Relaxed point defects in YInTe3 (R3m)

Each is one defect in a periodic cell, named by the atoms that it adds and removes. Nearby atoms may have rearranged, and its site needn't be the most stable one. Unless it was free, the lattice is the bulk crystal's, which may come from another functional.

One Te vacancy (In10Te29Y10, charge +2), relaxed in r2SCAN+rVV10:
49
Lattice="-11.0322 3.8217 0 -2.2064 6.3695 -10.4697 -2.2064 -8.9172 -10.4697" pbc="T T T"
Y -6.929 -1.104 -19.108
Te -4.415 -0.066 -17.66
Te -13.314 0.035 -17.661
Te -9.06 0.133 -17.498
In -6.613 -3.813 -14.883
In -13.276 0.026 -14.88
In -4.422 -0.029 -14.885
In -6.631 3.827 -14.844
In -8.841 -0.005 -14.738
In -11.022 3.827 -14.723
Te -8.84 -2.594 -13.614
Te -4.433 -2.555 -13.593
Te -13.222 -2.538 -13.64
Te -11.086 1.252 -13.551
Te -6.593 1.272 -13.604
Te -13.282 5.101 -13.613
Te -8.796 5.126 -13.546
Te -6.608 -1.268 -10.601
Te -13.233 2.516 -10.565
Te -8.77 2.579 -10.62
Te -4.393 -5.194 -10.514
Te -8.882 -5.041 -10.499
Te -10.997 -1.348 -10.513
Te -4.343 2.569 -10.511
Te -11.109 6.392 -10.54
Te -6.558 6.435 -10.513
Y -6.573 -3.775 -8.967
Y -4.426 -0.053 -8.959
Y -8.777 0.067 -8.977
Y -10.993 3.758 -8.984
Y -6.595 3.845 -8.95
Y -8.893 7.644 -8.964
Y -2.183 -3.843 -8.948
Y -2.213 3.469 -8.671
Y -10.718 -3.631 -8.642
Te -11.008 1.241 -7.171
Te -6.586 1.312 -7.156
Te -8.827 5.102 -7.188
Te -4.356 5.123 -7.187
Te -4.376 -2.575 -7.131
Te -8.602 -2.379 -7.02
Te -2.189 1.019 -7.048
In -11.037 1.269 -4.426
In -6.635 1.262 -4.407
In -8.831 5.084 -4.448
In -2.227 1.264 -4.293
Te -8.855 2.557 -3.161
Te -2.183 -1.298 -3.099
Te -4.451 2.568 -3.142

One Te vacancy (In10Te29Y10, charge -2), relaxed in r2SCAN+rVV10:
49
Lattice="-11.0322 3.8217 0 -2.2064 6.3695 -10.4697 -2.2064 -8.9172 -10.4697" pbc="T T T"
Y -6.539 -1.253 -19.378
Te -13.192 0.019 -17.591
Te -8.79 0.016 -17.585
Te -4.374 0.046 -17.572
In -6.726 3.815 -14.865
In -5.694 -3.372 -14.803
In -4.851 -0.474 -14.757
In -13.811 -0.147 -14.82
In -9.002 -0.017 -14.809
In -11.196 3.757 -14.823
Te -8.56 -2.574 -13.696
Te -11.343 1.157 -13.691
Te -13.493 4.934 -13.683
Te -13.122 -2.663 -13.601
Te -6.832 1.344 -13.583
Te -8.93 5.111 -13.638
Te -4.396 -5.063 -10.561
Te -8.818 -5.088 -10.532
Te -10.987 -1.263 -10.532
Te -6.577 -1.246 -10.526
Te -13.229 2.552 -10.523
Te -8.792 2.587 -10.457
Te -4.393 2.579 -10.503
Te -11.008 6.365 -10.525
Te -6.578 6.396 -10.51
Y -11.042 -3.812 -8.915
Y -6.611 -3.823 -8.931
Y -2.189 -3.846 -8.919
Y -8.802 0.011 -8.902
Y -4.384 0.034 -8.905
Y -11.034 3.844 -8.893
Y -6.557 3.878 -8.853
Y -2.167 3.875 -8.905
Y -8.804 7.66 -8.905
Te -8.806 -2.54 -7.119
Te -4.401 -2.527 -7.145
Te -11.025 1.287 -7.116
Te -6.599 1.291 -7.106
Te -2.186 1.306 -7.089
Te -8.809 5.114 -7.102
Te -4.323 5.153 -7.046
In -11.096 1.148 -4.356
In -6.52 1.35 -4.342
In -2.171 1.254 -4.315
In -8.632 5.087 -4.346
Te -8.835 2.491 -3.168
Te -4.308 2.742 -3.226
Te -2.273 -1.327 -3.142
Te -11.002 3.826 -0.103

One Te vacancy (In10Te29Y10, charge -3, atomic moments summing to 0.6 μB), relaxed in r2SCAN+rVV10:
49
Lattice="-11.0322 3.8217 0 -2.2064 6.3695 -10.4697 -2.2064 -8.9172 -10.4697" pbc="T T T"
Y -6.543 -1.274 -19.365
Te -13.204 0.007 -17.573
Te -8.789 0.017 -17.589
Te -4.385 0.025 -17.564
In -6.688 3.788 -14.868
In -8.931 0.018 -14.805
In -11.143 3.768 -14.831
In -5.89 -3.429 -14.689
In -4.654 -0.604 -14.677
In -13.883 0.094 -14.736
Te -8.699 -2.557 -13.691
Te -11.234 1.204 -13.69
Te -13.39 5.007 -13.693
Te -13.208 -2.585 -13.633
Te -6.722 1.316 -13.621
Te -8.893 5.09 -13.646
Te -4.399 -5.083 -10.558
Te -8.817 -5.081 -10.534
Te -10.989 -1.277 -10.531
Te -6.575 -1.26 -10.545
Te -13.221 2.528 -10.528
Te -8.772 2.583 -10.462
Te -4.384 2.57 -10.505
Te -11.009 6.372 -10.524
Te -6.594 6.39 -10.492
Y -2.184 -3.882 -8.913
Y -11.062 -3.837 -8.902
Y -6.608 -3.83 -8.937
Y -8.8 0.005 -8.923
Y -4.377 0.018 -8.928
Y -11.021 3.838 -8.917
Y -2.166 3.878 -8.892
Y -8.823 7.676 -8.891
Y -6.539 3.879 -8.844
Te -4.396 -2.535 -7.154
Te -8.807 -2.543 -7.134
Te -11.018 1.286 -7.132
Te -6.595 1.269 -7.121
Te -2.188 1.284 -7.112
Te -8.813 5.106 -7.113
Te -4.335 5.133 -7.049
In -11.061 1.188 -4.37
In -6.561 1.309 -4.357
In -8.758 5.146 -4.35
In -2.204 1.285 -4.339
Te -2.251 -1.307 -3.174
Te -8.835 2.534 -3.191
Te -4.383 2.648 -3.216
Te -11.012 3.816 -0.108

One Y vacancy (In10Te30Y9, charge -3), relaxed in r2SCAN+rVV10:
49
Lattice="-11.0322 3.8217 0 -2.2064 6.3695 -10.4697 -2.2064 -8.9172 -10.4697" pbc="T T T"
Y -6.655 -1.325 -19.401
Te -13.244 -0.055 -17.61
Te -8.822 0.008 -17.559
Te -4.426 -0.02 -17.537
In -6.599 -3.844 -15.077
In -13.245 0.007 -14.86
In -8.849 -0.022 -14.806
In -4.43 0.003 -14.783
In -11.06 3.83 -14.787
In -6.654 3.813 -14.775
Te -8.838 -2.616 -13.688
Te -13.251 -2.558 -13.611
Te -4.458 -2.585 -13.611
Te -11.062 1.253 -13.529
Te -6.656 1.257 -13.513
Te -13.26 5.086 -13.477
Te -8.843 5.103 -13.511
Te -4.352 2.501 -10.596
Te -6.588 6.482 -10.59
Te -13.195 -5.069 -10.516
Te -8.814 -5.062 -10.469
Te -4.381 -5.058 -10.462
Te -11.026 -1.293 -10.45
Te -6.609 -1.297 -10.503
Te -2.205 -1.3 -10.458
Te -8.847 2.508 -10.548
Te -11.021 6.389 -10.516
Y -2.291 3.806 -8.951
Y -11.017 -3.834 -8.859
Y -6.606 -3.813 -8.87
Y -8.781 0.076 -8.908
Y -4.434 0.084 -8.918
Y -10.937 3.81 -8.939
Y -8.758 7.577 -8.94
Y -2.184 -3.822 -8.85
Te -8.638 4.994 -7.257
Te -4.612 4.997 -7.306
Te -6.606 1.473 -7.223
Te -8.812 -2.523 -7.08
Te -4.403 -2.508 -7.063
Te -11.017 1.283 -7.058
Te -2.171 1.268 -7.12
In -8.889 5.112 -4.569
In -6.616 1.187 -4.527
In -2.259 1.279 -4.367
In -11.039 1.274 -4.3
Te -8.779 2.574 -3.195
Te -4.47 2.58 -3.168
Te -2.231 -1.264 -3.056

One Y vacancy (In10Te30Y9, charge -2, atomic moments summing to 0.6 μB), relaxed in r2SCAN+rVV10:
49
Lattice="-11.0322 3.8217 0 -2.2064 6.3695 -10.4697 -2.2064 -8.9172 -10.4697" pbc="T T T"
Y -6.63 -1.32 -19.384
Te -13.228 -0.023 -17.585
Te -8.82 -0.008 -17.563
Te -4.419 -0.012 -17.549
In -6.607 -3.843 -15.083
In -13.253 0.002 -14.835
In -8.852 -0.031 -14.81
In -4.438 -0.003 -14.794
In -11.042 3.818 -14.786
In -6.653 3.814 -14.769
Te -8.833 -2.62 -13.686
Te -13.242 -2.563 -13.606
Te -4.473 -2.586 -13.614
Te -11.057 1.254 -13.53
Te -6.658 1.254 -13.525
Te -13.261 5.09 -13.519
Te -8.846 5.118 -13.528
Te -4.336 2.492 -10.579
Te -6.592 6.495 -10.602
Te -13.19 -5.075 -10.516
Te -8.813 -5.073 -10.483
Te -4.388 -5.072 -10.476
Te -11.029 -1.28 -10.469
Te -6.599 -1.308 -10.493
Te -8.835 2.512 -10.544
Te -13.232 2.557 -10.469
Te -11.05 6.38 -10.513
Y -11.013 -3.825 -8.872
Y -6.612 -3.831 -8.872
Y -2.193 -3.82 -8.865
Y -4.445 0.033 -8.859
Y -8.786 0.05 -8.9
Y -10.945 3.82 -8.905
Y -2.25 3.842 -8.899
Y -8.786 7.588 -8.921
Te -8.637 5.007 -7.259
Te -4.623 4.982 -7.321
Te -6.619 1.486 -7.245
Te -8.812 -2.53 -7.075
Te -4.413 -2.536 -7.058
Te -11.023 1.274 -7.073
Te -2.178 1.277 -7.107
In -8.883 5.113 -4.565
In -6.613 1.206 -4.54
In -2.254 1.287 -4.355
In -11.036 1.283 -4.318
Te -8.779 2.572 -3.205
Te -4.471 2.581 -3.171
Te -2.226 -1.263 -3.073

One interstitial Te atom (In10Te31Y10, charge -2), relaxed in r2SCAN+rVV10:
51
Lattice="-11.0322 3.8217 0 -2.2064 6.3695 -10.4697 -2.2064 -8.9172 -10.4697" pbc="T T T"
Te -15.425 1.267 -20.858
Y -6.601 -1.211 -19.313
Te -13.256 0.06 -17.553
Te -8.857 0.052 -17.609
Te -4.393 -0.045 -17.531
In -11.019 3.878 -14.993
In -8.836 0.057 -14.867
In -6.649 -3.798 -14.828
In -13.262 0.009 -14.815
In -4.416 0.104 -14.782
In -6.47 3.907 -14.566
Te -11.045 1.347 -13.651
Te -13.276 -2.55 -13.601
Te -8.896 -2.517 -13.647
Te -4.43 -2.531 -13.598
Te -8.872 5.171 -13.642
Te -6.671 1.251 -13.508
Te -13.16 5.009 -13.507
Te -6.533 -1.326 -10.739
Te -8.723 2.675 -10.699
Te -8.947 -5.12 -10.583
Te -11.123 -1.247 -10.554
Te -4.267 -5.101 -10.501
Te -13.191 2.495 -10.483
Te -4.364 2.547 -10.507
Te -11.052 6.395 -10.489
Te -6.66 6.51 -10.417
Y -6.637 -3.879 -9.15
Y -8.75 0.002 -9.233
Y -4.415 -0.097 -8.953
Y -6.587 3.882 -8.962
Y -11.025 -3.749 -8.909
Y -10.957 3.769 -8.946
Y -8.898 7.702 -8.868
Y -2.194 3.797 -8.829
Y -2.155 -3.707 -8.644
Te -8.822 -2.484 -7.274
Te -10.412 1.335 -7.271
Te -6.57 1.319 -7.288
Te -5.009 -2.468 -7.209
Te -8.786 5.141 -7.16
Te -2.176 1.219 -7.107
Te -4.417 5.114 -7.103
Te -2.173 -2.593 -5.878
In -6.669 1.278 -4.542
In -8.894 5.103 -4.419
In -2.236 1.124 -4.314
In -11.223 1.338 -4.002
Te -4.481 2.542 -3.209
Te -8.811 2.564 -3.164
Te -2.249 -1.025 -2.487

One interstitial Te atom (In10Te31Y10, charge -1, atomic moments summing to 0.7 μB), loosely relaxed in r2SCAN+rVV10:
51
Lattice="-11.0322 3.8217 0 -2.2064 6.3695 -10.4697 -2.2064 -8.9172 -10.4697" pbc="T T T"
Y -6.623 -1.249 -19.358
Te -4.407 -0.077 -17.585
Te -13.252 0.04 -17.582
Te -8.846 0.032 -17.615
In -8.839 0.052 -14.87
In -11.021 3.885 -14.932
In -6.646 -3.793 -14.847
In -13.251 0.027 -14.839
In -4.42 0.066 -14.836
In -6.529 3.899 -14.651
Te -13.261 -2.519 -13.602
Te -8.866 -2.511 -13.633
Te -4.427 -2.524 -13.61
Te -11.043 1.338 -13.636
Te -6.645 1.262 -13.554
Te -8.892 5.165 -13.57
Te -13.218 5.045 -13.549
Te -8.893 -5.118 -10.587
Te -11.01 -1.274 -10.566
Te -6.497 -1.305 -10.64
Te -8.76 2.605 -10.614
Te -13.233 -5.093 -10.473
Te -4.332 -5.091 -10.512
Te -4.382 2.526 -10.501
Te -11.049 6.357 -10.485
Te -6.661 6.454 -10.472
Te -13.175 2.5 -10.44
Y -6.66 -3.875 -9.064
Y -8.707 -0.02 -9.103
Y -11.028 -3.807 -8.934
Y -4.373 -0.055 -8.874
Y -10.953 3.787 -8.877
Y -2.199 3.822 -8.88
Y -6.592 3.867 -8.946
Y -8.881 7.68 -8.89
Y -2.116 -3.855 -8.844
Te -8.883 -2.523 -7.219
Te -6.543 1.355 -7.203
Te -2.151 1.299 -7.094
Te -10.324 1.393 -7.074
Te -4.406 5.115 -7.123
Te -8.757 5.169 -7.127
Te -5.161 -2.36 -7.008
Te -2.216 -2.556 -6.196
In -6.691 1.288 -4.448
In -8.872 5.092 -4.382
In -2.244 1.229 -4.326
In -11.216 1.324 -4.16
Te -4.479 2.572 -3.17
Te -8.846 2.568 -3.105
Te -2.263 -1.064 -2.684

One interstitial Y atom (In10Te30Y11, charge +3), relaxed in r2SCAN+rVV10:
51
Lattice="-11.0322 3.8217 0 -2.2064 6.3695 -10.4697 -2.2064 -8.9172 -10.4697" pbc="T T T"
Y -6.52 -1.245 -19.329
Te -8.802 0.016 -17.646
Te -4.345 0.061 -17.618
Te -13.207 0.085 -17.502
In -8.966 -0.07 -14.916
In -4.299 -0.05 -14.882
In -11.121 3.692 -14.89
In -6.621 -3.773 -14.702
In -13.276 -0.015 -14.745
Te -6.633 1.32 -13.879
Te -8.809 5.065 -13.831
Te -13.209 5.086 -13.554
Te -13.296 -2.553 -13.483
Te -8.847 -2.523 -13.512
Te -4.406 -2.501 -13.488
Te -11.026 1.247 -13.515
Y -6.611 3.819 -11.954
Te -8.882 -5.187 -10.597
Te -4.404 -5.152 -10.586
Te -10.945 -1.288 -10.6
Te -6.628 -1.231 -10.599
Te -13.162 2.598 -10.571
Te -11.028 6.367 -10.503
Te -4.424 2.646 -10.379
Te -8.757 2.605 -10.343
Te -6.618 6.301 -10.338
Y -6.681 -3.87 -9.078
Y -2.137 -3.851 -9.066
Y -11.027 -3.828 -8.961
Y -4.405 -0.044 -8.988
Y -8.807 -0.078 -8.881
Y -11.09 3.886 -8.822
Y -2.106 3.899 -8.83
Y -8.904 7.667 -8.828
Y -6.611 3.836 -8.368
Te -4.416 -2.632 -7.439
Te -8.796 -2.609 -7.156
Te -11.051 1.247 -7.181
Te -2.29 1.3 -7.126
Te -6.59 1.11 -7.044
Te -8.937 5.155 -6.97
Te -4.281 5.169 -6.983
In -4.414 -2.519 -4.802
In -10.927 1.177 -4.458
In -2.251 1.434 -4.395
In -6.621 1.419 -4.315
In -8.869 5.1 -4.218
Te -2.23 -1.276 -3.406
Te -8.887 2.515 -3.041
Te -4.424 2.568 -3.006
Te -11.042 3.806 -0.082

One interstitial Y atom (In10Te30Y11, charge +2, atomic moments summing to 0.6 μB), loosely relaxed in r2SCAN+rVV10:
51
Lattice="-11.0322 3.8217 0 -2.2064 6.3695 -10.4697 -2.2064 -8.9172 -10.4697" pbc="T T T"
Y -6.54 -1.255 -19.346
Te -8.809 0.006 -17.637
Te -4.356 0.03 -17.616
Te -13.212 0.061 -17.537
In -8.958 -0.093 -14.905
In -4.358 -0.068 -14.881
In -11.132 3.754 -14.871
In -13.248 -0.004 -14.786
In -6.627 -3.796 -14.738
Te -6.663 1.081 -13.714
Te -9.007 5.181 -13.661
Te -11.037 1.264 -13.551
Te -13.264 5.085 -13.571
Te -8.866 -2.557 -13.526
Te -13.255 -2.518 -13.502
Te -4.4 -2.546 -13.523
Y -6.605 3.806 -12.129
Te -8.842 -5.149 -10.583
Te -4.403 -5.138 -10.568
Te -10.968 -1.278 -10.585
Te -6.624 -1.251 -10.561
Te -13.181 2.581 -10.559
Te -11.042 6.387 -10.508
Te -8.757 2.597 -10.422
Te -4.439 2.63 -10.441
Te -6.609 6.29 -10.418
Y -6.647 -3.852 -9.014
Y -11.014 -3.823 -8.954
Y -2.162 -3.846 -9.017
Y -4.406 -0.041 -8.954
Y -8.813 -0.066 -8.89
Y -11.072 3.881 -8.861
Y -2.137 3.895 -8.855
Y -8.881 7.667 -8.868
Y -6.613 3.828 -8.517
Te -4.405 -2.604 -7.315
Te -11.037 1.265 -7.172
Te -8.807 -2.589 -7.139
Te -6.596 1.159 -7.061
Te -2.256 1.318 -7.129
Te -8.896 5.144 -7.022
Te -4.325 5.15 -7.019
In -4.434 -2.54 -4.636
In -10.928 1.205 -4.441
In -2.197 1.417 -4.39
In -6.608 1.396 -4.327
In -8.871 5.085 -4.271
Te -2.043 -1.172 -3.266
Te -8.856 2.533 -3.056
Te -4.398 2.564 -3.035
Te -11.028 3.823 -0.065

One interstitial In atom (In11Te30Y10, charge +3), relaxed in r2SCAN+rVV10:
51
Lattice="-11.0322 3.8217 0 -2.2064 6.3695 -10.4697 -2.2064 -8.9172 -10.4697" pbc="T T T"
Y -6.638 -1.395 -19.27
Te -13.228 0.004 -17.659
Te -8.83 -0.043 -17.551
Te -4.409 -0.041 -17.606
In -13.01 -0.166 -14.953
In -6.868 -3.973 -14.884
In -4.427 0.295 -14.897
In -8.807 -0.013 -14.803
In -11.04 3.805 -14.787
In -6.653 3.863 -14.794
Te -4.416 -2.542 -14.215
Te -11.031 1.25 -13.551
Te -13.257 -2.572 -13.533
Te -8.861 -2.547 -13.523
Te -6.651 1.307 -13.531
Te -13.234 5.097 -13.516
Te -8.858 5.062 -13.502
In -4.404 -2.531 -11.45
Te -2.219 -8.887 -10.5
Te -8.761 -5.062 -10.516
Te -4.398 -5.121 -10.509
Te -10.991 -1.208 -10.476
Te -6.64 -1.237 -10.483
Te -8.866 2.514 -10.469
Te -4.412 2.498 -10.51
Te -13.2 2.591 -10.496
Te -11.009 6.299 -10.524
Te -6.582 6.377 -10.521
Y -2.181 3.795 -8.954
Y -11.001 -3.809 -8.94
Y -6.625 3.806 -8.931
Y -8.813 7.647 -8.942
Y -2.126 -3.852 -8.779
Y -6.686 -3.855 -8.745
Y -8.902 0.067 -8.734
Y -4.409 0.101 -8.727
Y -10.914 3.889 -8.746
Te -4.399 -2.552 -7.083
Te -8.864 -2.534 -7.062
Te -2.155 1.315 -7.062
Te -4.405 5.004 -7.135
Te -8.743 5.153 -7.058
Te -11.054 1.321 -6.993
Te -6.642 1.32 -7.032
In -6.67 1.226 -4.275
In -2.238 1.251 -4.314
In -8.854 5.05 -4.304
In -11.049 1.312 -4.225
Te -2.251 -1.271 -3.028
Te -8.829 2.548 -3.004
Te -4.444 2.508 -3.045

One interstitial In atom (In11Te30Y10, charge +1), relaxed in r2SCAN+rVV10:
51
Lattice="-11.0322 3.8217 0 -2.2064 6.3695 -10.4697 -2.2064 -8.9172 -10.4697" pbc="T T T"
Y -6.519 -1.218 -19.29
Te -8.825 0.037 -17.608
Te -4.297 0.086 -17.622
Te -13.231 0.073 -17.513
In -8.907 -0.065 -14.878
In -4.373 -0.088 -14.891
In -11.155 3.774 -14.919
In -13.242 -0.033 -14.76
In -6.626 -3.827 -14.718
Te -6.624 1.205 -13.76
Te -8.886 5.058 -13.807
Te -11.026 1.284 -13.563
Te -13.277 5.095 -13.611
Te -13.271 -2.565 -13.502
Te -8.859 -2.558 -13.535
Te -4.397 -2.562 -13.519
In -6.654 3.9 -11.881
Te -8.833 -5.147 -10.574
Te -4.354 -5.128 -10.556
Te -10.964 -1.295 -10.597
Te -6.587 -1.268 -10.589
Te -13.203 2.616 -10.575
Te -11.041 6.431 -10.514
Te -8.851 2.561 -10.366
Te -4.379 2.589 -10.397
Te -6.595 6.44 -10.322
Y -6.61 -3.859 -9.027
Y -11.015 -3.833 -8.969
Y -2.114 -3.794 -9.03
Y -8.776 -0.083 -8.917
Y -4.404 -0.028 -8.941
Y -11.091 3.921 -8.878
Y -2.16 3.894 -8.832
Y -8.887 7.681 -8.834
Y -6.619 3.846 -8.585
Te -4.376 -2.602 -7.306
Te -8.789 -2.611 -7.19
Te -10.956 1.32 -7.235
Te -6.598 1.197 -7.084
Te -2.259 1.314 -7.113
Te -8.897 5.146 -7.014
Te -4.355 5.159 -6.997
In -4.453 -2.618 -4.605
In -10.981 1.232 -4.498
In -2.215 1.32 -4.37
In -6.651 1.342 -4.346
In -8.868 5.063 -4.266
Te -2.226 -1.336 -3.342
Te -8.875 2.504 -3.064
Te -4.428 2.511 -3.054
Te -0.022 -0.002 -0.061

One interstitial In atom (In11Te30Y10, charge +2, atomic moments summing to 0.6 μB), relaxed in r2SCAN+rVV10:
51
Lattice="-11.0322 3.8217 0 -2.2064 6.3695 -10.4697 -2.2064 -8.9172 -10.4697" pbc="T T T"
Y -6.499 -1.23 -19.303
Te -8.811 0.019 -17.633
Te -4.312 0.092 -17.616
Te -13.23 0.081 -17.515
In -8.914 -0.073 -14.894
In -4.357 -0.064 -14.877
In -11.122 3.73 -14.898
In -13.265 -0.035 -14.758
In -6.628 -3.809 -14.71
Te -6.635 1.259 -13.78
Te -8.826 5.039 -13.797
Te -11.027 1.251 -13.554
Te -13.24 5.093 -13.605
Te -13.294 -2.575 -13.51
Te -8.859 -2.55 -13.528
Te -4.405 -2.536 -13.51
In -6.644 3.902 -11.818
Te -8.852 -5.161 -10.577
Te -4.371 -5.144 -10.569
Te -10.948 -1.287 -10.595
Te -6.605 -1.251 -10.6
Te -13.188 2.619 -10.582
Te -11.037 6.417 -10.52
Te -8.79 2.591 -10.365
Te -4.424 2.627 -10.411
Te -6.6 6.382 -10.343
Y -2.124 -3.809 -9.051
Y -6.629 -3.865 -9.047
Y -11.015 -3.821 -8.96
Y -4.415 -0.035 -8.964
Y -8.778 -0.085 -8.902
Y -11.09 3.923 -8.87
Y -2.145 3.908 -8.843
Y -8.905 7.676 -8.831
Y -6.614 3.843 -8.481
Te -4.387 -2.609 -7.36
Te -8.78 -2.607 -7.169
Te -10.991 1.305 -7.227
Te -6.593 1.163 -7.058
Te -2.273 1.312 -7.134
Te -8.914 5.153 -6.999
Te -4.321 5.163 -6.988
In -4.436 -2.605 -4.68
In -10.974 1.211 -4.491
In -2.247 1.344 -4.387
In -6.639 1.349 -4.32
In -8.872 5.073 -4.253
Te -2.247 -1.326 -3.36
Te -8.888 2.501 -3.067
Te -4.43 2.531 -3.037
Te -11.042 3.821 -0.076

Te in place of one Y atom (In10Te31Y9, charge +1), loosely relaxed in r2SCAN+rVV10:
50
Lattice="-11.0322 3.8217 0 -2.2064 6.3695 -10.4697 -2.2064 -8.9172 -10.4697" pbc="T T T"
Y -6.562 -1.248 -19.354
Te -8.82 -0.004 -17.602
Te -4.377 0.034 -17.595
Te -13.238 0.047 -17.539
In -8.834 -0.017 -14.858
In -6.641 -3.823 -14.841
In -13.247 -0.005 -14.783
In -4.421 -0.014 -14.847
In -11.039 3.818 -14.828
In -6.622 3.813 -14.845
Te -13.239 -2.567 -13.575
Te -8.843 -2.555 -13.582
Te -4.433 -2.55 -13.571
Te -11.011 1.279 -13.566
Te -6.63 1.261 -13.602
Te -13.262 5.104 -13.594
Te -8.83 5.103 -13.604
Te -13.207 2.579 -10.554
Te -8.811 -5.113 -10.54
Te -4.403 -5.11 -10.543
Te -6.608 -1.274 -10.526
Te -11 -1.246 -10.542
Te -8.757 2.596 -10.513
Te -4.465 2.589 -10.507
Te -6.619 6.312 -10.516
Te -11.059 6.39 -10.515
Te -6.618 3.836 -9.02
Y -11.017 -3.809 -8.93
Y -6.612 -3.836 -8.925
Y -2.192 -3.814 -8.939
Y -4.409 -0.058 -8.891
Y -8.81 -0.044 -8.879
Y -11.069 3.868 -8.869
Y -2.178 3.869 -8.866
Y -8.872 7.676 -8.875
Te -6.604 1.267 -7.152
Te -8.821 -2.569 -7.106
Te -4.403 -2.58 -7.124
Te -11.028 1.285 -7.138
Te -2.233 1.295 -7.108
Te -8.834 5.115 -7.137
Te -4.408 5.123 -7.123
In -11.037 1.276 -4.393
In -6.633 1.278 -4.406
In -2.212 1.273 -4.36
In -8.826 5.082 -4.384
Te -2.212 -1.283 -3.125
Te -8.831 2.537 -3.129
Te -4.433 2.531 -3.122
Te -11.016 3.826 -0.06

Te in place of one Y atom (In10Te31Y9, charge -1), relaxed in r2SCAN+rVV10:
50
Lattice="-11.0322 3.8217 0 -2.2064 6.3695 -10.4697 -2.2064 -8.9172 -10.4697" pbc="T T T"
Y -6.568 -1.268 -19.277
Te -13.272 0.038 -17.519
Te -8.821 0.001 -17.522
Te -4.374 0.026 -17.516
In -6.608 -3.792 -15.048
In -13.274 -0.025 -14.771
In -8.844 -0.045 -14.778
In -4.393 -0.024 -14.767
In -11.012 3.799 -14.786
In -6.622 3.792 -14.718
Te -8.829 -2.619 -13.635
Te -4.469 -2.583 -13.564
Te -8.832 5.134 -13.564
Te -13.224 -2.576 -13.541
Te -11.066 1.243 -13.544
Te -6.628 1.218 -13.524
Te -13.205 5.072 -13.536
Te -9.107 2.392 -10.599
Te -4.141 2.355 -10.621
Te -6.62 6.786 -10.639
Te -13.219 -5.08 -10.48
Te -8.821 -5.089 -10.453
Te -4.366 -5.079 -10.452
Te -6.602 -1.301 -10.455
Te -11.005 -1.251 -10.447
Te -2.195 -1.244 -10.418
Te -6.633 3.867 -10.415
Te -11.046 6.401 -10.448
Y -6.597 -3.851 -8.862
Y -11.016 -3.812 -8.873
Y -2.18 -3.799 -8.84
Y -8.771 -0.029 -8.791
Y -4.448 -0.038 -8.774
Y -11.044 3.89 -8.779
Y -2.229 3.869 -8.817
Y -8.868 7.642 -8.793
Te -4.618 5.024 -7.275
Te -6.615 1.501 -7.24
Te -8.665 5.022 -7.208
Te -8.803 -2.582 -7.059
Te -4.409 -2.581 -7.011
Te -11.004 1.293 -7.049
Te -2.238 1.304 -7.03
In -6.618 1.239 -4.54
In -8.867 5.105 -4.504
In -11.002 1.276 -4.304
In -2.234 1.284 -4.278
Te -8.767 2.565 -3.161
Te -4.476 2.618 -3.199
Te -2.197 -1.288 -3.051

Te in place of one Y atom (In10Te31Y9, charge -3), relaxed in r2SCAN+rVV10:
50
Lattice="-11.0322 3.8217 0 -2.2064 6.3695 -10.4697 -2.2064 -8.9172 -10.4697" pbc="T T T"
Y -6.385 -1.199 -19.224
Te -13.144 -0.195 -17.652
Te -8.791 -0.089 -17.568
Te -4.21 0.053 -17.419
In -6.709 -3.749 -15.081
In -13.327 -0.034 -14.917
In -8.917 -0.023 -14.82
In -4.459 0.026 -14.675
In -6.687 3.833 -14.709
In -11.134 3.891 -14.699
Te -8.873 -2.574 -13.607
Te -4.504 -2.597 -13.624
Te -11.162 1.229 -13.585
Te -13.389 -2.494 -13.478
Te -6.727 1.255 -13.491
Te -8.872 5.165 -13.48
Te -13.325 5.126 -13.339
Te -9.179 2.032 -10.685
Te -6.237 7.004 -10.734
Te -4.293 2.414 -10.602
Te -13.135 -5.079 -10.479
Te -11.08 6.421 -10.538
Te -8.754 -5.148 -10.433
Te -4.238 -4.984 -10.384
Te -10.991 -1.37 -10.369
Te -6.556 -1.36 -10.441
Te -13.162 2.553 -10.403
Te -7.507 4.395 -10.233
Y -10.783 3.856 -8.959
Y -8.652 7.351 -9.034
Y -4.377 0.032 -8.866
Y -2.281 3.79 -8.924
Y -10.923 -3.926 -8.818
Y -6.536 -3.887 -8.836
Y -2.062 -3.764 -8.758
Y -8.709 -0.14 -8.729
Te -6.553 1.5 -7.281
Te -4.556 5.065 -7.315
Te -2.08 1.233 -7.116
Te -8.573 4.955 -7.113
Te -8.728 -2.687 -6.996
Te -4.359 -2.551 -6.995
Te -10.873 1.326 -7.001
In -6.741 1.222 -4.577
In -2.286 1.307 -4.365
In -9.016 5.171 -4.429
In -11.054 1.282 -4.24
Te -4.541 2.647 -3.298
Te -8.809 2.58 -3.116
Te -2.253 -1.243 -3.038

Te in place of one Y atom (In10Te31Y9, charge -2, atomic moments summing to 0.6 μB), relaxed in r2SCAN+rVV10:
50
Lattice="-11.0322 3.8217 0 -2.2064 6.3695 -10.4697 -2.2064 -8.9172 -10.4697" pbc="T T T"
Y -6.459 -1.267 -19.259
Te -13.174 -0.116 -17.624
Te -8.783 -0.066 -17.559
Te -4.279 0.022 -17.476
In -6.686 -3.732 -15.086
In -13.326 -0.048 -14.884
In -8.883 -0.038 -14.809
In -6.653 3.819 -14.787
In -4.427 0.025 -14.724
In -11.126 3.849 -14.733
Te -8.827 -2.573 -13.567
Te -4.494 -2.576 -13.622
Te -11.132 1.22 -13.596
Te -8.847 5.142 -13.586
Te -6.681 1.265 -13.531
Te -13.401 -2.493 -13.431
Te -13.291 5.115 -13.386
Te -6.387 6.896 -10.785
Te -9.132 2.17 -10.748
Te -4.241 2.424 -10.632
Te -13.15 -5.075 -10.497
Te -6.555 -1.337 -10.46
Te -11.012 6.378 -10.525
Te -8.774 -5.15 -10.424
Te -4.321 -5.058 -10.41
Te -10.967 -1.313 -10.422
Te -13.142 2.545 -10.417
Te -7.422 4.335 -9.889
Y -4.366 0.045 -8.891
Y -2.238 3.786 -8.943
Y -10.808 3.859 -8.894
Y -8.705 7.409 -8.925
Y -10.948 -3.881 -8.844
Y -6.565 -3.864 -8.844
Y -2.111 -3.797 -8.818
Y -8.709 -0.094 -8.772
Te -6.563 1.476 -7.258
Te -4.56 5.007 -7.32
Te -4.36 -2.542 -7.062
Te -2.1 1.251 -7.119
Te -8.751 -2.632 -7.023
Te -10.921 1.283 -7.038
Te -8.704 5.029 -6.951
In -6.692 1.271 -4.55
In -2.26 1.298 -4.372
In -11.028 1.272 -4.279
In -8.995 5.159 -4.255
Te -4.502 2.654 -3.291
Te -2.234 -1.258 -3.084
Te -8.801 2.529 -3.075
